Relaxed structures from a DFT study of one Y atom on free-standing graphene with a divacancy whose 4 rim atoms are replaced by O

They can include metastable forms and reference structures, such as a clean host or a free molecule. Learned potentials proposed many of the starting structures, and made any amorphous part.

A slab (C66O4Y), relaxed in r2SCAN+rVV10:
71
Lattice="14.7285 0 0 -7.3642 12.7552 0 0 0 14" pbc="T T F"
O -0.163 1.883 6.027
O 5.651 11.954 6.027
C 0.732 2.51 6.74
C 5.556 10.866 6.74
O 1.903 0.43 7.013
O 7.943 10.891 7.012
C 1.914 1.833 7.101
C 6.733 10.18 7.1
C 0.622 3.889 7.182
C -5.571 10.253 7.181
C 4.307 10.272 7.182
C -4.375 11.029 7.205
C -4.301 12.453 7.182
C 4.28 0.372 7.344
C 9.181 8.862 7.341
C -3.114 10.301 7.312
C 4.303 1.795 7.447
C 3.092 2.512 7.389
C 3.066 3.92 7.447
C -0.627 4.575 7.386
C 1.829 4.608 7.377
C -0.627 6.001 7.404
C 1.825 6.03 7.45
C -1.857 6.732 7.447
C 0.599 6.733 7.392
C 5.502 8.139 7.446
C 7.961 8.13 7.445
C -4.31 8.16 7.402
C -1.857 8.157 7.398
C 0.604 8.154 7.387
C 3.054 8.159 7.45
C 6.734 8.82 7.388
C -3.094 8.879 7.365
C -0.63 8.866 7.382
C 1.832 8.869 7.393
C 4.287 8.866 7.377
C -0.629 10.284 7.399
C 1.853 10.296 7.406
C -1.873 10.994 7.366
C 0.605 10.997 7.449
C 3.088 11.01 7.388
C -1.858 12.407 7.404
C 6.734 0.362 7.503
Y 13.986 0.428 7.48
C -3.083 6.024 7.517
C 3.051 6.742 7.505
C 10.417 6.742 7.5
C 0.606 12.412 7.519
C 9.2 0.363 7.63
C 6.735 1.777 7.574
C 5.512 2.492 7.555
C 7.953 2.489 7.647
C 5.508 3.911 7.599
C 4.286 4.621 7.553
C 6.731 4.617 7.633
C 9.185 4.622 7.646
C 11.649 4.606 7.628
C 4.28 6.032 7.553
C 6.731 6.028 7.598
C 9.192 6.033 7.572
C 5.505 6.732 7.553
C 7.962 6.734 7.553
C 9.179 1.783 7.692
C -1.855 3.861 7.654
C 7.958 3.908 7.655
C 10.409 3.914 7.691
C 3.093 12.431 7.656
C 10.383 2.508 7.76
C 11.644 0.38 7.973
C 11.602 1.804 7.955
C 12.857 2.481 7.973

A slab (C66O4Y), relaxed in r2SCAN+rVV10:
71
Lattice="14.7285 0 0 -7.3642 12.7552 0 0 0 14" pbc="T T F"
O 5.732 12.041 6.029
C 5.552 10.835 6.543
O 7.942 10.846 6.748
C 6.729 10.116 6.847
C 4.293 10.282 7.027
C 6.733 8.781 7.198
C 4.278 8.872 7.22
C -5.576 10.244 7.212
C 5.489 8.128 7.279
C 7.961 8.106 7.343
C 9.169 8.859 7.343
C 3.097 11.035 7.322
C 3.046 8.183 7.384
C 1.826 8.908 7.389
C 1.852 10.333 7.388
C -4.42 11.051 7.388
C 4.264 6.041 7.531
C 6.721 6.022 7.543
C 5.492 6.727 7.459
C 7.957 6.724 7.508
C 3.043 6.772 7.5
C -4.326 8.177 7.503
C -1.874 8.208 7.541
C 0.593 8.208 7.481
C -3.117 8.914 7.497
C -0.644 8.915 7.499
C -3.142 10.334 7.465
C -0.643 10.326 7.499
C -1.896 11.031 7.51
C 0.601 11.03 7.494
C -4.357 12.459 7.519
C 4.226 0.392 7.587
C 6.724 0.387 7.605
C 3.031 3.936 7.649
C 4.267 4.632 7.618
C 6.723 4.618 7.648
C 9.188 6.031 7.622
C 1.815 6.08 7.577
C -1.874 6.795 7.626
C 0.592 6.795 7.565
C 10.402 6.763 7.609
C -1.887 12.44 7.555
C 0.608 12.441 7.57
C 3.129 12.447 7.647
O 1.758 0.435 7.682
C 9.222 0.382 7.656
C 1.791 1.842 7.698
C 4.257 1.812 7.655
C 6.729 1.797 7.676
C 3.027 2.525 7.665
C 5.485 2.501 7.674
C 7.961 2.5 7.73
C 5.491 3.92 7.657
C 7.959 3.912 7.713
C 0.591 3.973 7.735
C 9.182 4.625 7.715
C -0.633 4.685 7.748
C 1.816 4.663 7.653
C -3.093 6.072 7.681
C -0.638 6.085 7.651
C 9.205 1.796 7.761
C 10.43 2.513 7.833
C 0.607 2.567 7.776
C 10.419 3.927 7.788
C -1.86 3.963 7.828
C 11.629 4.66 7.78
C 11.67 1.786 7.942
O -0.626 1.895 7.907
C 12.837 2.592 7.921
Y 6.649 12.441 7.891
C 11.711 0.363 7.971

A slab (C66O4Y), relaxed in r2SCAN+rVV10:
71
Lattice="14.7285 0 0 -7.3642 12.7552 0 0 0 14" pbc="T T F"
O 1.595 0.747 6.039
C 1.778 1.945 6.568
O -0.61 1.932 6.778
C 0.603 2.659 6.884
C 3.039 2.494 7.054
C 12.908 2.53 7.248
C 0.599 3.991 7.244
C 4.236 1.74 7.338
C 3.053 3.902 7.256
C 1.843 4.645 7.318
C 11.751 1.724 7.411
C 5.48 2.442 7.413
C -1.836 3.914 7.387
C 5.506 3.866 7.424
C 4.286 4.591 7.416
C -0.629 4.666 7.387
C 9.219 0.333 7.546
C 11.688 0.314 7.516
C 6.731 1.744 7.51
C 9.228 1.743 7.528
C 7.974 2.448 7.527
C 10.474 2.44 7.496
C 7.976 3.858 7.538
C 10.448 3.859 7.537
C 6.739 4.565 7.517
C 11.658 4.595 7.543
C -0.625 6.05 7.532
C 1.84 6.047 7.481
C 4.288 6.001 7.52
C 3.068 6.733 7.539
C 4.204 0.326 7.642
C 6.723 0.332 7.56
C 9.206 4.565 7.58
C -3.07 6.01 7.633
C 6.74 5.979 7.59
C -1.857 6.743 7.632
C 5.517 6.693 7.59
C 0.611 6.752 7.552
C 3.065 8.143 7.602
C 5.515 8.111 7.645
C 0.608 8.157 7.629
C 4.301 8.838 7.629
C 1.84 8.855 7.627
C 4.305 10.248 7.636
C 1.846 10.272 7.635
C 0.603 10.977 7.636
C 3.075 10.961 7.621
C -1.89 12.391 7.636
C 0.608 12.386 7.582
C 3.106 12.381 7.569
C 9.205 5.978 7.652
C 7.969 6.688 7.668
C 10.425 6.701 7.695
C 7.964 8.089 7.743
C -1.851 8.15 7.697
C 6.74 8.801 7.721
C -0.628 8.862 7.682
C -0.63 10.274 7.689
C 5.54 10.932 7.674
C -1.874 10.977 7.725
O 5.574 12.338 7.667
C -4.298 8.114 7.768
C -3.088 8.847 7.763
C 9.192 8.81 7.811
C 6.724 10.206 7.752
C -3.099 10.261 7.799
Y 0.683 0.329 7.901
C -5.506 10.181 7.892
O 7.958 10.878 7.881
C -4.339 10.987 7.914
C -4.378 12.408 7.961

A slab (C66O4Y), relaxed in r2SCAN+rVV10:
71
Lattice="14.7285 0 0 -7.3642 12.7552 0 0 0 14" pbc="T T F"
O -1.074 1.985 5.857
Y 0.142 0.551 6.682
C 12.789 2.523 6.714
C 11.653 1.75 7.091
C 11.607 0.338 7.171
C -1.841 3.874 7.159
O 5.491 12.358 7.171
C 10.435 2.465 7.342
C 5.505 10.948 7.335
O 7.93 10.977 7.338
C 3.068 12.383 7.343
C 9.204 0.347 7.442
C 10.438 3.885 7.38
C -0.593 4.555 7.377
C 11.667 4.588 7.355
C 4.279 10.256 7.408
C 6.716 10.266 7.396
C 3.05 10.96 7.416
C 9.218 1.761 7.465
C 9.215 4.604 7.481
C -3.065 6.012 7.452
C -0.608 5.98 7.464
C 9.212 6.021 7.495
C -1.839 6.717 7.458
C 7.982 6.741 7.513
C 10.433 6.732 7.492
C -1.848 8.142 7.514
C 7.968 8.148 7.479
C -4.303 8.158 7.521
C 5.518 8.151 7.518
C -0.625 8.848 7.541
C 1.829 8.84 7.541
C 4.288 8.847 7.5
C -3.085 8.871 7.539
C 6.738 8.857 7.47
C 9.189 8.879 7.499
C -5.544 10.272 7.529
C 1.833 10.262 7.496
C 0.6 10.974 7.531
C 0.618 12.391 7.535
C 6.764 0.354 7.632
C 7.997 2.481 7.578
C 0.632 3.839 7.641
C 7.996 3.897 7.567
C 6.768 4.613 7.631
C 1.843 6.009 7.634
C 6.757 6.027 7.575
C 0.612 6.708 7.563
C 3.066 6.724 7.624
C 5.53 6.732 7.586
C 0.604 8.13 7.554
C 3.058 8.136 7.556
C -3.101 10.295 7.6
C -0.627 10.266 7.565
C -4.36 11.036 7.647
C -1.86 10.986 7.615
C 6.784 1.771 7.668
C 5.551 3.91 7.735
C 1.844 4.588 7.723
C 4.322 4.622 7.75
C 4.307 6.029 7.656
C -1.829 12.401 7.676
C 4.32 0.369 7.805
C 0.696 2.414 7.844
C 5.566 2.488 7.775
C 3.098 3.916 7.823
C -4.26 12.441 7.814
C 4.364 1.79 7.882
C 3.156 2.514 7.934
C 1.935 1.864 8.008
O 1.935 0.418 8.143

A slab (C66O4Y), relaxed in r2SCAN+rVV10:
71
Lattice="14.7285 0 0 -7.3642 12.7552 0 0 0 14" pbc="T T F"
O 13.538 1.775 5.766
C 12.75 2.474 6.519
C 5.615 10.964 6.525
C 6.716 10.179 6.634
O 8.003 10.885 6.605
C -1.841 3.876 6.797
C 5.532 8.127 6.838
C 7.993 8.114 6.83
C 6.769 8.798 6.789
C 9.218 8.846 6.845
C 4.321 8.864 6.849
C -5.524 10.24 6.823
C 4.371 10.29 6.784
C 10.416 3.915 6.883
C 9.201 4.614 6.905
C 11.662 4.596 6.884
C -3.054 6.014 6.922
C 6.756 6.014 6.908
C 9.216 6.022 6.897
C -1.823 6.713 6.931
C 5.532 6.716 6.905
C 7.989 6.718 6.879
C 10.445 6.728 6.913
C -4.276 8.144 6.909
C -1.822 8.138 6.945
C 3.091 8.146 6.937
C -3.058 8.858 6.935
Y 14.33 0.226 7.014
C 6.759 0.345 7.006
C 6.756 1.762 7.012
C 9.179 1.777 7.041
C 11.574 1.819 6.983
C 5.54 2.478 7.033
C 7.967 2.48 7.003
C 10.375 2.512 6.968
C 5.534 3.897 7.007
C 7.976 3.898 6.951
C -0.594 4.551 6.968
C 4.314 4.607 7.029
C 6.754 4.603 6.953
C -0.594 5.98 6.971
C 1.856 6.006 7.029
C 4.309 6.016 6.972
C 0.63 6.712 7.007
C 3.08 6.725 6.98
C 0.637 8.135 6.981
C -0.596 8.847 6.975
C 1.866 8.853 6.959
C -3.075 10.278 6.966
C -0.596 10.263 6.996
C 1.887 10.279 6.992
C -4.335 11.006 6.969
C -1.837 10.973 6.996
C 0.637 10.977 7.016
C 3.123 10.994 7.005
C -1.828 12.386 7.014
C 0.627 12.392 7.012
C 4.312 0.349 7.082
C 9.212 0.357 7.057
C 4.333 1.776 7.095
C 3.094 3.901 7.111
C 1.85 4.582 7.116
C -4.265 12.419 7.119
C 3.13 2.494 7.153
C 0.641 3.825 7.195
C 3.083 12.412 7.168
C 1.911 1.85 7.332
O 1.944 0.382 7.357
C 11.587 0.478 7.459
C 0.682 2.412 7.463
O 12.572 0.151 8.234

A slab (C66O4Y), relaxed in r2SCAN+rVV10:
71
Lattice="14.7285 0 0 -7.3642 12.7552 0 0 0 14" pbc="T T F"
O -1.082 1.999 5.491
C 12.749 2.566 6.21
C 11.659 0.387 6.596
C 11.563 1.792 6.551
C -1.854 3.909 6.738
Y 14.094 0.383 6.941
C 10.391 2.509 6.886
C 11.654 4.614 6.931
C 9.196 1.781 7.037
C 10.414 3.916 6.957
C -0.611 4.568 7.009
C 3.123 12.438 7.012
C 9.226 0.362 7.075
C 7.973 2.486 7.148
C 9.2 4.619 7.095
C -3.066 6.028 7.087
C -0.607 5.995 7.119
C -1.836 6.73 7.121
C 6.758 0.357 7.247
C 6.757 1.774 7.234
C 7.974 3.903 7.155
C 6.748 4.611 7.225
C 6.746 6.021 7.24
C 9.208 6.03 7.163
C 0.616 6.724 7.228
C 7.979 6.728 7.225
C 10.434 6.741 7.169
C -4.29 8.158 7.25
C -1.835 8.154 7.208
C -0.607 8.862 7.245
C 0.631 10.994 7.236
C 0.631 12.409 7.196
C 5.534 2.487 7.29
C 0.614 3.828 7.256
C 3.073 3.907 7.335
C 5.525 3.905 7.276
C 1.829 4.586 7.287
C 4.3 4.613 7.303
C 1.84 6.014 7.254
C 4.296 6.023 7.29
C 3.066 6.733 7.281
C 5.522 6.725 7.287
C 0.625 8.148 7.264
C 5.52 8.136 7.345
C 7.979 8.126 7.283
C 3.076 8.155 7.31
C 6.753 8.817 7.347
C -3.072 8.874 7.259
C 1.855 8.868 7.31
C 9.201 8.86 7.321
C -3.09 10.294 7.319
C -0.604 10.28 7.257
C 1.881 10.298 7.287
C -1.848 10.989 7.292
C 3.117 11.019 7.302
C -1.835 12.401 7.308
C 4.3 0.364 7.368
C 4.321 1.789 7.351
C 3.107 2.5 7.376
C 4.308 8.869 7.386
C -5.546 10.253 7.428
C -4.35 11.021 7.401
C -4.286 12.442 7.428
O 1.905 0.402 7.491
C 1.879 1.838 7.463
C 0.635 2.407 7.47
C 4.335 10.285 7.519
C 6.756 10.191 7.555
O 7.966 10.907 7.565
C 5.596 10.908 7.891
O 5.726 12.059 8.509

A slab (C66O4Y), relaxed in r2SCAN+rVV10:
71
Lattice="14.7285 0 0 -7.3642 12.7552 0 0 0 14" pbc="T T F"
O -0.057 1.813 5.425
C 0.758 2.48 6.195
C 0.625 3.885 6.597
O 1.898 0.416 6.667
C 1.914 1.822 6.666
C -0.619 4.587 6.768
C 1.829 4.608 6.825
C 11.616 0.384 6.861
C 3.088 2.512 6.931
C -1.861 3.881 6.942
C 3.064 3.922 6.922
C 11.64 4.616 6.942
C -3.087 6.033 6.924
C -0.624 6.01 6.857
C 1.825 6.03 6.931
C -1.857 6.737 6.926
C 0.6 6.738 6.912
C -4.313 12.451 6.913
C 4.272 0.373 6.998
Y 13.928 0.458 6.988
C 4.298 1.797 7.019
C 9.174 1.784 7.038
C 11.611 1.797 7.002
C 10.38 2.509 7.015
C 5.507 3.913 7.045
C 7.956 3.909 7.033
C 10.406 3.916 7.002
C 4.284 4.622 7.007
C 6.729 4.618 7.036
C 9.181 4.623 7.006
C 4.279 6.032 7.027
C 6.728 6.028 7.025
C 9.188 6.034 6.982
C 3.051 6.742 7.02
C 7.958 6.734 7.004
C 10.412 6.747 6.954
C 7.957 8.132 7.035
C -4.315 8.166 6.983
C -1.859 8.16 6.979
C 0.602 8.155 7.012
C -3.097 8.882 6.998
C -0.632 8.867 7.013
C 9.177 8.868 7.046
C -3.119 10.303 7.017
C -4.383 11.033 7.016
C -1.878 10.995 7.037
C 6.725 0.363 7.093
C 9.185 0.365 7.088
C 6.731 1.779 7.077
C 5.51 2.495 7.06
C 7.95 2.491 7.051
C 12.839 2.497 7.136
C 5.503 6.733 7.054
C 5.499 8.14 7.127
C 3.054 8.16 7.102
C 6.732 8.824 7.116
C 1.828 8.866 7.113
C -5.576 10.263 7.121
C -0.633 10.284 7.051
C 0.6 10.994 7.103
C -1.867 12.407 7.06
C 0.594 12.411 7.112
C 3.07 12.425 7.072
C 4.287 8.868 7.21
C 1.846 10.289 7.167
C 3.081 10.997 7.251
C 6.743 10.188 7.365
C 4.311 10.274 7.426
O 7.952 10.905 7.36
C 5.593 10.867 7.822
O 5.762 11.919 8.575

A slab (C66O4Y), relaxed in r2SCAN+rVV10:
71
Lattice="14.7285 0 0 -7.3642 12.7552 0 0 0 14" pbc="T T F"
O 1.936 0.831 5.946
O -0.257 2.097 5.946
C 2.005 2.025 6.463
C 0.742 2.753 6.463
C 3.108 2.537 7.205
C 0.634 3.965 7.205
Y 0.336 0.592 7.459
C 3.083 3.93 7.472
C 1.854 4.64 7.472
C 4.263 1.768 7.584
C -0.609 4.581 7.584
C 5.493 2.46 7.745
C 4.293 4.607 7.74
C -0.625 5.992 7.744
C 1.835 6.026 7.74
C 4.188 0.347 7.821
C -1.802 3.806 7.821
C 5.515 3.885 7.779
C 0.598 6.723 7.778
C 6.703 0.335 7.9
C 6.725 1.75 7.873
C 7.966 2.452 7.929
C 7.975 3.867 7.934
C 11.686 4.545 7.895
C 6.739 4.58 7.898
C -3.07 5.977 7.9
C 4.286 6.012 7.882
C -1.856 6.704 7.873
C 3.055 6.723 7.882
C -1.868 8.13 7.929
C 0.588 8.131 7.897
C -0.648 8.845 7.933
C -1.915 12.398 7.895
C 9.187 0.332 7.995
C 11.638 0.31 8.048
C 9.209 1.742 7.975
C 11.729 1.726 8.035
C 10.454 2.43 7.987
C 12.999 2.385 8.022
C 10.451 3.847 7.963
C 9.212 4.567 7.967
C 6.736 5.996 7.963
C 9.203 5.988 7.979
C 5.512 6.707 7.973
C 7.964 6.705 8
C 10.425 6.699 7.965
C -4.315 8.127 7.996
C 3.044 8.132 7.972
C 5.501 8.124 8.03
C 7.951 8.113 8.03
C 1.816 8.837 7.962
C 4.276 8.831 8.029
C 6.723 8.827 8.049
C 9.172 8.842 8.031
C -3.104 8.851 7.975
C -5.559 10.239 8.049
C 4.274 10.241 8.048
C -3.131 10.273 7.987
C -0.659 10.266 7.966
C 1.816 10.255 7.998
C 3.042 10.947 8.028
O 7.924 10.937 8.022
C -4.379 11.026 8.035
C -1.903 10.979 7.963
C 0.575 10.969 7.977
O 5.501 12.336 8.021
C 0.581 12.383 7.963
C 3.063 12.369 8.03
C -4.443 12.455 8.022
C 6.712 10.238 8.054
C 5.502 10.936 8.054

A slab (C66O4Y, net moment 1 μB), relaxed in r2SCAN+rVV10:
71
Lattice="14.7285 0 0 -7.3642 12.7552 0 0 0 14" pbc="T T F"
O 8.299 10.778 5.938
O 5.165 12.585 5.952
C 11.589 0.384 6.68
C -5.485 10.242 6.675
Y 7.028 12.188 6.8
C 11.671 1.79 6.942
C -4.309 11.016 6.941
O 1.849 0.402 7.026
O -0.6 1.815 7.026
C 12.878 2.527 6.988
C -4.274 12.43 6.988
C 4.281 0.378 7.098
C 1.834 1.812 7.08
C 0.628 2.508 7.08
C 3.065 2.505 7.146
C 10.438 2.504 7.115
C -1.837 3.909 7.098
C 0.613 3.92 7.145
C 11.654 4.625 7.147
C 9.194 8.887 7.102
C -3.074 10.306 7.113
C -1.845 12.419 7.147
C 3.076 12.419 7.104
C 6.748 0.375 7.197
C 9.211 0.379 7.193
C 4.291 1.803 7.159
C 6.75 1.793 7.202
C 9.209 1.794 7.156
C 5.515 2.5 7.207
C 7.975 2.501 7.196
C 3.061 3.917 7.203
C 7.974 3.919 7.226
C 10.433 3.918 7.167
C -0.607 4.63 7.157
C 1.838 4.622 7.203
C 9.199 4.631 7.215
C -3.072 6.045 7.197
C -0.616 6.039 7.204
C 9.199 6.045 7.229
C -1.845 6.755 7.199
C 10.428 6.758 7.228
C -4.301 8.18 7.192
C -1.845 8.171 7.193
C -3.074 8.886 7.153
C -0.616 8.878 7.222
C -0.612 10.295 7.212
C -1.847 11.008 7.165
C 0.612 11.003 7.227
C 0.615 12.423 7.228
C 5.517 3.917 7.254
C 4.291 4.62 7.263
C 6.746 4.625 7.277
C 1.832 6.039 7.261
C 4.284 6.031 7.337
C 6.742 6.039 7.341
C 3.058 6.739 7.336
C 0.61 6.75 7.25
C 7.969 6.758 7.289
C 0.609 8.168 7.273
C 7.965 8.173 7.318
C 1.835 8.872 7.338
C 1.844 10.294 7.287
C 3.071 10.997 7.317
C 5.51 6.735 7.409
C 3.054 8.152 7.407
C 5.508 8.14 7.574
C 4.271 8.852 7.573
C 4.245 10.276 7.65
C 6.753 8.83 7.651
C 6.617 10.178 8.062
C 5.481 10.826 8.059
